Relaxed structures: P21/c La2SiO5(010) on P-3m1 CaMg2Sb2(0001)

3 cells of La2SiO5(010) on 10 of CaMg2Sb2(0001), with [100] along [11-20]; the film is strained by +1.4% and −0.1% in the plane and −1.1% along its normal. The learned potential PET-MAD placed the film on the substrate, for up to three pairs of terminations. DFT then relaxed up to 6 Å on each side of the interface, with the rest of the substrate held and the rest of the film rigid, and the same atoms of each slab alone.

The interface (30 Ca, 60 La, 60 Mg, 150 O, 60 Sb and 30 Si atoms), relaxed in r2SCAN+rVV10:
390
Lattice="-9.3036 0 0 -2.3259 -20.1429 0 0 0 53.76" pbc="T T F"
Mg -9.306 -18.796 6.831
Mg -4.655 -18.796 6.831
Mg -6.981 -14.767 6.831
Mg -2.329 -14.767 6.831
Mg -9.306 -10.738 6.831
Mg -4.655 -10.738 6.831
Mg -6.981 -6.71 6.831
Mg -2.329 -6.71 6.831
Mg -9.306 -2.681 6.831
Mg -4.655 -2.681 6.831
Sb -6.979 -17.454 7.426
Sb -2.327 -17.454 7.426
Sb -9.305 -13.425 7.426
Sb -4.653 -13.425 7.426
Sb -6.979 -9.397 7.426
Sb -2.327 -9.397 7.426
Sb -9.305 -5.368 7.426
Sb -4.653 -5.368 7.426
Sb -6.979 -1.34 7.426
Sb -2.327 -1.34 7.426
Ca -9.3 -16.112 9.382
Ca -4.648 -16.112 9.382
Ca -6.974 -12.084 9.382
Ca -2.322 -12.084 9.382
Ca -9.3 -8.055 9.382
Ca -4.648 -8.055 9.382
Ca -6.974 -4.027 9.382
Ca -2.322 -4.027 9.382
Ca -9.3 0.002 9.382
Ca -4.648 0.002 9.382
Sb -9.304 -18.8 11.209
Sb -4.652 -18.8 11.209
Sb -6.978 -14.771 11.209
Sb -2.326 -14.771 11.209
Sb -9.304 -10.743 11.209
Sb -4.652 -10.743 11.209
Sb -6.978 -6.714 11.209
Sb -2.326 -6.714 11.209
Sb -9.304 -2.686 11.209
Sb -4.652 -2.686 11.209
Mg -6.978 -17.457 12.136
Mg -2.326 -17.457 12.136
Mg -9.304 -13.429 12.136
Mg -4.652 -13.429 12.136
Mg -6.978 -9.4 12.136
Mg -2.326 -9.4 12.136
Mg -9.304 -5.371 12.136
Mg -4.652 -5.371 12.136
Mg -6.978 -1.343 12.136
Mg -2.326 -1.343 12.136
Mg -9.304 -18.8 14.114
Mg -4.652 -18.8 14.114
Mg -6.978 -14.771 14.114
Mg -2.326 -14.771 14.114
Mg -9.304 -10.743 14.114
Mg -4.652 -10.743 14.114
Mg -6.978 -6.714 14.114
Mg -2.326 -6.714 14.114
Mg -9.304 -2.686 14.114
Mg -4.652 -2.686 14.114
Sb -6.978 -17.457 15.042
Sb -2.326 -17.457 15.042
Sb -9.304 -13.429 15.042
Sb -4.652 -13.429 15.042
Sb -6.978 -9.4 15.042
Sb -2.326 -9.4 15.042
Sb -9.304 -5.371 15.042
Sb -4.652 -5.371 15.042
Sb -6.978 -1.343 15.042
Sb -2.326 -1.343 15.042
Ca -9.304 -16.114 16.894
Ca -4.652 -16.114 16.894
Ca -6.978 -12.086 16.894
Ca -2.326 -12.086 16.894
Ca -9.304 -8.057 16.894
Ca -4.652 -8.057 16.894
Ca -6.978 -4.029 16.894
Ca -2.326 -4.029 16.894
Ca -4.652 0 16.894
Ca 0 0 16.894
Sb -9.304 -18.8 18.747
Sb -4.652 -18.8 18.747
Sb -6.978 -14.771 18.747
Sb -2.326 -14.771 18.747
Sb -9.304 -10.743 18.747
Sb -4.652 -10.743 18.747
Sb -6.978 -6.714 18.747
Sb -2.326 -6.714 18.747
Sb -9.304 -2.686 18.747
Sb -4.652 -2.686 18.747
Mg -6.978 -17.457 19.674
Mg -2.326 -17.457 19.674
Mg -9.304 -13.429 19.674
Mg -4.652 -13.429 19.674
Mg -6.978 -9.4 19.674
Mg -2.326 -9.4 19.674
Mg -9.304 -5.371 19.674
Mg -4.652 -5.371 19.674
Mg -6.978 -1.343 19.674
Mg -2.326 -1.343 19.674
Mg -9.304 -18.8 21.652
Mg -4.652 -18.8 21.652
Mg -6.978 -14.771 21.652
Mg -2.326 -14.771 21.652
Mg -9.304 -10.743 21.652
Mg -4.652 -10.743 21.652
Mg -6.978 -6.714 21.652
Mg -2.326 -6.714 21.652
Mg -9.304 -2.686 21.652
Mg -4.652 -2.686 21.652
Sb -4.644 -13.45 22.545
Sb -6.954 -9.359 22.55
Sb -6.954 -17.436 22.592
Sb -2.332 -17.438 22.584
Sb -9.3 -13.449 22.569
Sb -2.341 -9.355 22.593
Sb -9.34 -5.396 22.562
Sb -4.657 -5.398 22.57
Sb -2.307 -1.366 22.57
Sb -7.016 -1.333 22.601
Ca -6.844 -12.009 24.317
Ca -6.743 -20.004 24.416
Ca -2.438 -12.05 24.36
Ca -9.218 -8.04 24.389
Ca -2.545 -19.964 24.464
Ca -9.306 -16.163 24.467
Ca -4.571 -16.114 24.545
Ca -7.131 -4.411 24.481
Ca -2.299 -4.23 24.491
Ca -4.711 -7.94 24.596
Sb -4.772 -2.822 25.642
Mg -7.005 -1.364 25.608
Sb -9.324 -10.749 25.793
Sb -6.797 -14.589 26.246
Sb -9.121 -18.882 26.251
Sb -2.298 -14.747 26.337
Sb -4.655 -10.507 26.296
Sb -9.301 -2.67 26.418
Mg -9.266 -13.34 26.586
Sb -4.578 -18.932 26.733
Sb -7.312 -6.723 26.777
Mg -2.642 -1.789 26.897
Mg -2.091 -9.406 27.142
Mg -4.456 -13.075 27.248
Mg -7.239 -9.753 27.212
Sb -2.737 -6.524 27.197
Mg -6.937 -17.358 27.253
Mg -5.181 -4.803 27.501
Mg -9.689 -5.043 27.906
Mg -11.183 -18.458 27.957
O -2.938 -2.504 28.721
O -7.692 -16.558 28.835
O -10.294 -9.574 28.77
O -4.498 -13.402 29.228
O -7.181 -9.629 29.197
La -5.05 -8.231 29.234
O -5.434 -3.625 29.18
O -10.416 -17.061 29.344
La -7.494 -1.623 29.329
O -11.315 -19.868 29.377
La -2.918 -15.219 29.484
La -6.663 -14.355 29.563
O -3.506 -9.999 29.633
La -1.831 -0.596 29.737
Si -8.916 -16.612 29.848
La -8.803 -7.826 29.85
Si -4.052 -2.981 29.794
Si -1.955 -9.802 30.022
O -9.632 -5.057 29.961
O -5.108 -15.965 30.116
O -7.441 -12.117 30.208
O -6.782 -7.011 30.166
O -0.306 -2.327 30.179
O -5.164 -18.649 30.363
O -8.956 -15.136 30.575
Si -7.218 -10.54 30.578
O -4.291 -1.638 30.705
O -3.585 -4.112 30.913
Si -9.358 -3.753 30.944
O -1.637 -11.104 30.976
O -1.742 -8.483 30.961
O -8.542 -17.678 31.066
Si -4.882 -17.234 31.112
La -3.929 -11.937 31.12
O -2.285 -13.878 31.226
La -5.931 -5.225 31.238
O -7.74 -3.547 31.239
O -6.894 -0.444 31.237
O -5.78 -10.24 31.314
O -4.313 -7.063 31.262
La -10.718 -18.674 31.351
O -3.28 -17.029 31.455
La -9.38 -12.867 31.534
O -8.435 -10.021 31.526
La -6.993 -19.554 31.644
La -2.19 -6.095 31.577
O -7.082 -13.974 32.285
O -9.272 -7.122 32.258
O -0.931 -3.898 32.299
O -2.331 -0.516 32.261
O -5.815 -17.209 32.432
La -4.963 -8.618 33.044
La -3.45 -2.808 33.029
La -8.146 -16.227 33.09
O -4.526 -13.46 33.057
O -3.421 -10.487 33.14
La -1.176 -9.521 33.066
La -7.292 -1.959 33.114
O -9.12 -0.05 33.132
O -10.351 -17.143 33.234
La -2.696 -15.324 33.166
O -6.749 -6.73 33.175
O -5.631 -3.737 33.191
Si -6.054 -13.8 33.52
Si -8.306 -7.062 33.54
Si -1.364 -0.369 33.545
O -9.692 -14.407 33.566
O -2.648 -7.71 33.608
O -4.985 -0.983 33.585
O -9.738 -11.867 33.811
O -2.84 -5.148 33.827
O -7.546 -18.573 33.858
O -6.15 -15.165 34.405
O -8.476 -8.451 34.405
O -1.499 -1.737 34.405
O -4.084 -19.348 34.64
O -6.41 -12.634 34.64
O -8.736 -5.919 34.64
Si -7.655 -19.968 34.698
Si -9.981 -13.253 34.698
Si -3.003 -6.539 34.698
La -11.064 -18.442 35.044
O -3.36 -16.59 35.041
La -4.086 -11.727 35.044
O -5.686 -9.876 35.041
La -6.412 -5.013 35.044
O -8.012 -3.162 35.041
O -2.24 -13.538 35.094
O -4.566 -6.823 35.094
O -6.892 -0.109 35.094
La -5.594 -17.499 35.232
La -7.92 -10.785 35.232
La -0.942 -4.071 35.232
O -7.862 -16.563 35.944
O -10.188 -9.849 35.944
O -3.21 -3.135 35.944
O -6.699 -19.92 35.988
O -9.025 -13.205 35.988
O -2.048 -6.491 35.988
La -6.757 -14.142 36.698
La -9.082 -7.428 36.698
La -2.105 -0.713 36.698
O -10.381 -16.893 36.835
O -3.403 -10.178 36.835
O -5.729 -3.464 36.835
O -11.501 -19.948 36.891
La -2.924 -15.086 36.89
O -4.524 -13.233 36.891
La -5.25 -8.371 36.89
O -6.849 -6.519 36.891
La -7.575 -1.657 36.89
Si -8.818 -16.609 37.234
Si -1.841 -9.895 37.234
Si -4.166 -3.181 37.234
O -5.246 -15.992 37.291
O -7.572 -9.277 37.291
O -0.595 -2.563 37.291
O -4.988 -18.524 37.524
O -7.314 -11.81 37.524
O -9.64 -5.096 37.524
O -8.7 -15.236 38.113
O -1.722 -8.522 38.113
O -4.048 -1.807 38.113
O -8.448 -17.768 38.346
O -1.471 -11.053 38.346
O -3.796 -4.339 38.346
Si -4.876 -17.15 38.403
Si -7.202 -10.436 38.403
Si -9.528 -3.722 38.403
La -10.767 -18.674 38.75
O -2.191 -13.811 38.749
La -3.789 -11.959 38.75
O -4.516 -7.097 38.749
La -6.115 -5.245 38.75
O -6.842 -0.383 38.749
O -3.317 -16.861 38.806
O -5.642 -10.147 38.806
O -7.968 -3.433 38.806
La -6.938 -19.613 38.944
La -9.264 -12.898 38.944
La -2.286 -6.184 38.944
O -5.837 -17.203 39.69
O -6.997 -13.842 39.655
O -8.163 -10.489 39.69
O -9.323 -7.128 39.655
O -1.185 -3.774 39.69
O -2.345 -0.414 39.655
La -8.1 -16.257 40.406
La -1.123 -9.543 40.406
La -3.448 -2.828 40.406
O -4.478 -13.502 40.544
O -6.804 -6.788 40.544
O -9.13 -0.073 40.544
O -10.33 -17.167 40.599
La -2.627 -15.316 40.6
O -3.352 -10.453 40.599
La -4.953 -8.602 40.6
O -5.678 -3.739 40.599
La -7.279 -1.888 40.6
Si -6.038 -13.791 40.944
Si -8.364 -7.076 40.944
Si -1.386 -0.362 40.944
O -9.61 -14.413 41.004
O -2.633 -7.698 41.004
O -4.959 -0.984 41.004
O -7.537 -18.594 41.236
O -9.863 -11.88 41.236
O -2.885 -5.165 41.236
O -6.168 -15.182 41.791
O -8.494 -8.467 41.791
O -1.517 -1.753 41.791
O -4.049 -19.347 42.046
O -6.374 -12.633 42.046
O -8.7 -5.919 42.046
Si -7.697 -19.969 42.105
Si -10.023 -13.254 42.105
Si -3.045 -6.54 42.105
La -11.05 -18.409 42.483
O -3.358 -16.578 42.489
O -2.255 -13.6 42.526
La -4.073 -11.694 42.483
O -5.684 -9.863 42.489
O -4.581 -6.886 42.526
La -6.399 -4.98 42.483
O -8.01 -3.149 42.489
O -6.907 -0.172 42.526
La -5.561 -17.522 42.629
La -7.887 -10.808 42.629
La -0.909 -4.093 42.629
O -6.731 -19.838 43.384
O -7.841 -16.546 43.38
O -9.057 -13.124 43.384
O -10.167 -9.831 43.38
O -2.079 -6.409 43.384
O -3.189 -3.117 43.38
La -6.701 -14.226 44.019
La -9.027 -7.512 44.019
La -2.05 -0.798 44.019
O -10.377 -16.813 44.292
O -3.399 -10.099 44.292
O -5.725 -3.385 44.292
O -11.463 -19.866 44.413
O -4.485 -13.152 44.413
O -6.811 -6.437 44.413
La -2.945 -15.155 44.538
La -5.27 -8.441 44.538
La -7.596 -1.726 44.538
Si -8.796 -16.499 44.689
Si -1.818 -9.785 44.689
Si -4.144 -3.071 44.689
O -4.874 -18.659 44.762
O -5.239 -16.099 44.834
O -7.2 -11.945 44.762
O -7.565 -9.385 44.834
O -9.526 -5.231 44.762
O -0.587 -2.67 44.834
O -8.572 -15.05 45.401
O -1.595 -8.335 45.401
O -3.92 -1.621 45.401
O -8.566 -17.72 45.742
O -1.588 -11.005 45.742
O -3.914 -4.291 45.742
Si -4.816 -17.384 45.824
Si -7.142 -10.67 45.824
Si -9.468 -3.955 45.824
La -7.084 -19.522 45.917
La -9.41 -12.808 45.917
La -2.432 -6.094 45.917
La -10.726 -18.609 46.153
O -3.27 -17.059 46.204
O -2.273 -13.652 46.199
La -3.749 -11.895 46.153
O -5.596 -10.345 46.204
O -4.599 -6.938 46.199
La -6.075 -5.181 46.153
O -7.922 -3.631 46.204
O -6.925 -0.224 46.199
O -5.826 -17.839 46.969
O -8.152 -11.125 46.969
O -1.174 -4.41 46.969

The strained slab of P21/c La2SiO5(010) alone (60 La, 150 O and 30 Si atoms), relaxed in r2SCAN+rVV10:
240
Lattice="-9.3036 0 0 -2.3259 -20.1429 0 0 0 32" pbc="T T F"
O -7.9 -15.896 6.836
O -10.226 -9.181 6.836
O -3.249 -2.467 6.836
O -10.452 -16.68 7.611
O -3.474 -9.966 7.611
O -5.8 -3.251 7.611
O -11.455 -20.094 7.652
La -2.99 -15.137 7.697
O -4.477 -13.38 7.652
La -5.316 -8.423 7.697
O -6.803 -6.666 7.652
La -7.642 -1.709 7.697
La -6.63 -14.226 7.897
La -8.956 -7.511 7.897
La -1.979 -0.797 7.897
Si -8.903 -16.356 7.99
Si -1.925 -9.642 7.99
Si -4.251 -2.927 7.99
O -5.144 -16.03 8.084
O -7.47 -9.316 8.084
O -0.493 -2.602 8.084
O -5.143 -18.694 8.412
O -7.469 -11.98 8.412
O -9.795 -5.266 8.412
O -8.47 -17.644 8.973
O -1.492 -10.93 8.973
O -3.818 -4.216 8.973
Si -4.913 -17.251 9.14
O -8.838 -15.082 9.052
Si -7.239 -10.537 9.14
O -1.86 -8.367 9.052
Si -9.565 -3.822 9.14
O -4.186 -1.653 9.052
La -10.756 -18.585 9.297
La -3.778 -11.871 9.297
La -6.104 -5.157 9.297
O -2.237 -13.846 9.412
O -4.563 -7.132 9.412
O -6.889 -0.418 9.412
O -3.337 -16.938 9.549
O -5.663 -10.224 9.549
O -7.989 -3.509 9.548
La -7 -19.511 9.818
La -9.326 -12.796 9.818
La -2.348 -6.082 9.818
O -5.872 -17.213 10.447
O -6.98 -13.914 10.435
O -8.198 -10.498 10.446
O -9.306 -7.2 10.435
O -1.22 -3.784 10.447
O -2.328 -0.485 10.435
La -8.148 -16.215 11.189
La -1.17 -9.5 11.189
La -3.496 -2.786 11.189
O -10.355 -17.162 11.339
La -2.655 -15.325 11.343
O -4.475 -13.435 11.285
O -3.377 -10.447 11.339
La -4.981 -8.61 11.343
O -6.801 -6.72 11.285
O -5.703 -3.733 11.339
La -7.307 -1.896 11.343
O -9.127 -0.006 11.285
Si -6.013 -13.777 11.718
Si -8.338 -7.062 11.718
Si -1.361 -0.348 11.718
O -9.662 -14.397 11.775
O -2.684 -7.683 11.775
O -5.01 -0.968 11.775
O -7.534 -18.56 12.033
O -9.86 -11.846 12.033
O -2.882 -5.131 12.033
O -6.166 -15.151 12.589
O -8.492 -8.437 12.589
O -1.515 -1.722 12.589
O -4.1 -19.333 12.823
O -6.426 -12.619 12.823
O -8.752 -5.905 12.823
Si -7.671 -19.953 12.882
Si -9.997 -13.239 12.882
Si -3.019 -6.524 12.882
La -11.08 -18.427 13.228
O -3.376 -16.576 13.225
La -4.102 -11.713 13.228
O -5.702 -9.861 13.225
La -6.428 -4.998 13.228
O -8.028 -3.147 13.225
O -2.256 -13.523 13.278
O -4.582 -6.809 13.278
O -6.908 -0.094 13.278
La -5.61 -17.485 13.416
La -7.936 -10.77 13.416
La -0.958 -4.056 13.416
O -7.878 -16.549 14.128
O -10.204 -9.834 14.128
O -3.226 -3.12 14.128
O -6.715 -19.905 14.172
O -9.041 -13.191 14.172
O -2.064 -6.476 14.172
La -6.773 -14.127 14.882
La -9.098 -7.413 14.882
La -2.121 -0.699 14.882
O -10.397 -16.878 15.019
O -3.419 -10.164 15.019
O -5.745 -3.449 15.019
O -11.517 -19.933 15.075
La -2.94 -15.071 15.074
O -4.54 -13.219 15.075
La -5.266 -8.357 15.074
O -6.865 -6.505 15.075
La -7.591 -1.642 15.074
Si -8.834 -16.595 15.418
Si -1.857 -9.88 15.418
Si -4.182 -3.166 15.418
O -5.262 -15.977 15.475
O -7.588 -9.263 15.475
O -0.611 -2.548 15.475
O -5.004 -18.509 15.708
O -7.33 -11.795 15.708
O -9.656 -5.081 15.708
O -8.716 -15.221 16.297
O -1.738 -8.507 16.297
O -4.064 -1.793 16.297
O -8.464 -17.753 16.53
O -1.487 -11.039 16.53
O -3.812 -4.324 16.53
Si -4.892 -17.136 16.587
Si -7.218 -10.421 16.587
Si -9.544 -3.707 16.587
La -10.783 -18.659 16.934
O -2.207 -13.796 16.933
La -3.805 -11.945 16.934
O -4.532 -7.082 16.933
La -6.131 -5.23 16.934
O -6.858 -0.368 16.933
O -3.333 -16.846 16.99
O -5.658 -10.132 16.99
O -7.984 -3.418 16.99
La -6.954 -19.598 17.128
La -9.28 -12.883 17.128
La -2.302 -6.169 17.128
O -7.013 -13.828 17.839
O -9.339 -7.113 17.839
O -2.361 -0.399 17.839
O -5.853 -17.188 17.874
O -8.179 -10.474 17.874
O -1.201 -3.76 17.874
La -8.116 -16.242 18.59
La -1.139 -9.528 18.59
La -3.464 -2.813 18.59
O -4.494 -13.487 18.728
O -6.82 -6.773 18.728
O -9.146 -0.059 18.728
O -10.346 -17.152 18.783
La -2.643 -15.302 18.784
O -3.368 -10.438 18.783
La -4.969 -8.587 18.784
O -5.694 -3.724 18.783
La -7.295 -1.873 18.784
Si -6.054 -13.776 19.128
Si -8.38 -7.062 19.128
Si -1.402 -0.347 19.128
O -9.626 -14.398 19.188
O -2.649 -7.684 19.188
O -4.975 -0.969 19.188
O -7.553 -18.579 19.42
O -9.879 -11.865 19.42
O -2.901 -5.151 19.42
O -6.184 -15.167 19.975
O -8.51 -8.453 19.975
O -1.533 -1.739 19.975
O -4.065 -19.333 20.23
O -6.391 -12.618 20.23
O -8.716 -5.904 20.23
Si -7.713 -19.954 20.289
Si -10.039 -13.24 20.289
Si -3.061 -6.525 20.289
La -11.066 -18.394 20.667
O -3.374 -16.563 20.673
O -2.271 -13.585 20.71
La -4.089 -11.68 20.667
O -5.7 -9.849 20.673
O -4.597 -6.871 20.71
La -6.415 -4.965 20.667
O -8.026 -3.134 20.673
O -6.923 -0.157 20.71
La -5.577 -17.507 20.813
La -7.903 -10.793 20.813
La -0.925 -4.079 20.813
O -6.747 -19.823 21.567
O -7.857 -16.531 21.564
O -9.073 -13.109 21.567
O -10.183 -9.817 21.564
O -2.095 -6.395 21.567
O -3.205 -3.103 21.564
La -6.717 -14.212 22.202
La -9.043 -7.497 22.202
La -2.066 -0.783 22.202
O -10.393 -16.799 22.476
O -3.415 -10.084 22.476
O -5.741 -3.37 22.476
O -11.478 -19.851 22.597
O -4.501 -13.137 22.597
O -6.827 -6.423 22.597
La -2.961 -15.14 22.721
La -5.287 -8.426 22.721
La -7.612 -1.712 22.721
O -4.89 -18.645 22.946
Si -8.812 -16.484 22.873
O -7.216 -11.93 22.946
Si -1.834 -9.77 22.873
O -9.542 -5.216 22.946
Si -4.16 -3.056 22.873
O -5.255 -16.084 23.018
O -7.581 -9.37 23.018
O -0.603 -2.656 23.018
O -8.588 -15.035 23.585
O -1.611 -8.321 23.585
O -3.936 -1.607 23.585
O -8.582 -17.705 23.926
O -1.604 -10.991 23.926
O -3.93 -4.276 23.926
Si -4.832 -17.369 24.008
Si -7.158 -10.655 24.008
Si -9.484 -3.941 24.008
La -7.1 -19.508 24.101
La -9.426 -12.793 24.101
La -2.448 -6.079 24.101
La -10.742 -18.594 24.337
La -3.765 -11.88 24.337
La -6.091 -5.166 24.337
O -3.286 -17.045 24.387
O -2.289 -13.638 24.382
O -5.612 -10.33 24.387
O -4.615 -6.923 24.382
O -7.938 -3.616 24.387
O -6.941 -0.209 24.382
O -5.842 -17.824 25.153
O -8.168 -11.11 25.153
O -1.19 -4.396 25.153
